Relaxed surfaces of TbPdGe (Pnma)

Miller indices refer to the conventional cell with roughly a = 6.9 Å, b = 4.4 Å, c = 7.6 Å. A slab's termination, or an adsorbate's site, needn't be the most stable one. Unless it was free, the lattice is the bulk crystal's, which may come from another functional.

A (101) slab (8 Ge, 8 Pd and 8 Tb atoms), relaxed in r2SCAN:
24
Lattice="4.3781 0 0 0 10.3599 0 0 0 23.5744" pbc="T T F"
Ge 1.095 2.699 7.782
Tb 3.284 4.712 7.751
Tb 1.095 9.95 7.817
Pd 3.284 7.946 8.196
Ge 1.095 6.754 8.289
Pd 3.284 1.756 8.544
Pd 1.095 4.639 9.834
Ge 3.284 9.882 9.815
Tb 1.095 1.537 10.738
Ge 3.284 3.625 10.664
Tb 3.284 6.711 10.735
Pd 1.095 8.823 10.672
Tb 1.095 4.416 12.839
Tb 3.284 9.59 12.836
Pd 3.284 2.304 12.902
Ge 1.095 7.502 12.91
Pd 3.284 6.489 13.74
Ge 1.095 1.245 13.76
Pd 1.095 9.371 15.03
Ge 3.284 4.373 15.286
Pd 1.095 3.181 15.379
Tb 3.284 1.177 15.757
Tb 1.095 6.415 15.824
Ge 3.284 8.428 15.793

A (201) slab (16 Ge, 16 Pd and 16 Tb atoms), relaxed in r2SCAN:
48
Lattice="4.3781 0 0 0 16.7405 0 0 0 27.9896" pbc="T T F"
Ge 1.095 2.27 8.111
Pd 3.284 3.396 8.26
Tb 1.095 5.436 8.421
Tb 1.095 13.396 8.589
Pd 1.095 16.543 8.832
Ge 3.284 15.195 8.951
Ge 1.095 8.374 9.304
Pd 3.284 7.179 9.671
Tb 3.284 10.241 9.909
Tb 3.284 1.308 10.109
Ge 3.284 4.74 10.382
Pd 1.095 3.455 10.736
Pd 3.284 13.221 10.748
Ge 1.095 12.01 11.251
Tb 1.095 15.276 11.403
Tb 1.095 6.366 11.792
Pd 1.095 9.506 11.85
Ge 1.095 1.498 12.403
Ge 3.284 8.369 12.422
Pd 3.284 0.344 13.004
Tb 3.284 3.495 13.107
Tb 3.284 11.343 13.278
Ge 3.284 14.514 13.322
Pd 1.095 13.315 13.897
Pd 3.284 6.394 14.092
Ge 1.095 5.195 14.668
Tb 1.095 8.366 14.712
Tb 1.095 16.213 14.883
Pd 1.095 2.624 14.986
Ge 3.284 1.47 15.587
Ge 1.095 11.34 15.567
Pd 3.284 10.202 16.14
Tb 3.284 13.342 16.197
Tb 3.284 4.432 16.587
Ge 3.284 7.699 16.739
Pd 1.095 6.488 17.241
Pd 3.284 16.254 17.254
Ge 1.095 14.968 17.608
Tb 1.095 1.66 17.881
Tb 1.095 9.468 18.08
Pd 1.095 12.529 18.319
Ge 3.284 11.335 18.686
Ge 1.095 4.514 19.039
Pd 3.284 3.166 19.158
Tb 3.284 6.312 19.401
Tb 3.284 14.273 19.569
Pd 1.095 16.312 19.729
Ge 3.284 0.698 19.879

A (210) slab (16 Ge, 16 Pd and 16 Tb atoms), relaxed in r2SCAN:
48
Lattice="7.592 0 0 0 11.241 0 0 0 25.5123" pbc="T T F"
Ge 0.749 0.286 7.796
Ge 3.047 5.907 7.796
Tb 2.219 3.05 8.023
Tb 1.577 8.67 8.023
Pd 3.126 0.017 8.579
Pd 0.67 5.638 8.579
Pd 7.061 2.084 9.083
Pd 4.327 7.704 9.083
Tb 5.408 4.803 9.28
Tb 5.98 10.423 9.28
Ge 4.578 1.827 9.51
Ge 6.81 7.448 9.51
Ge 0.642 3.866 10.405
Ge 3.154 9.487 10.405
Tb 1.556 0.891 10.76
Tb 2.24 6.512 10.76
Pd 3.184 3.45 10.933
Pd 0.612 9.07 10.933
Pd 6.97 5.601 11.769
Pd 4.418 11.221 11.769
Tb 5.974 2.574 12.127
Tb 5.414 8.194 12.127
Ge 4.477 5.153 12.328
Ge 6.911 10.773 12.328
Ge 3.115 1.668 13.184
Ge 0.681 7.289 13.184
Tb 1.618 4.247 13.385
Tb 2.178 9.868 13.385
Pd 0.622 1.22 13.743
Pd 3.174 6.84 13.743
Pd 4.408 3.371 14.579
Pd 6.98 8.991 14.579
Tb 5.352 0.309 14.753
Tb 6.036 5.929 14.753
Ge 6.95 2.954 15.107
Ge 4.438 8.575 15.107
Ge 3.014 4.993 16.002
Ge 0.782 10.614 16.002
Tb 2.184 2.018 16.232
Tb 1.612 7.638 16.232
Pd 0.531 4.737 16.429
Pd 3.265 10.357 16.429
Pd 6.922 1.183 16.933
Pd 4.466 6.803 16.933
Tb 5.373 3.771 17.49
Tb 6.015 9.391 17.49
Ge 4.545 0.914 17.716
Ge 6.843 6.534 17.716
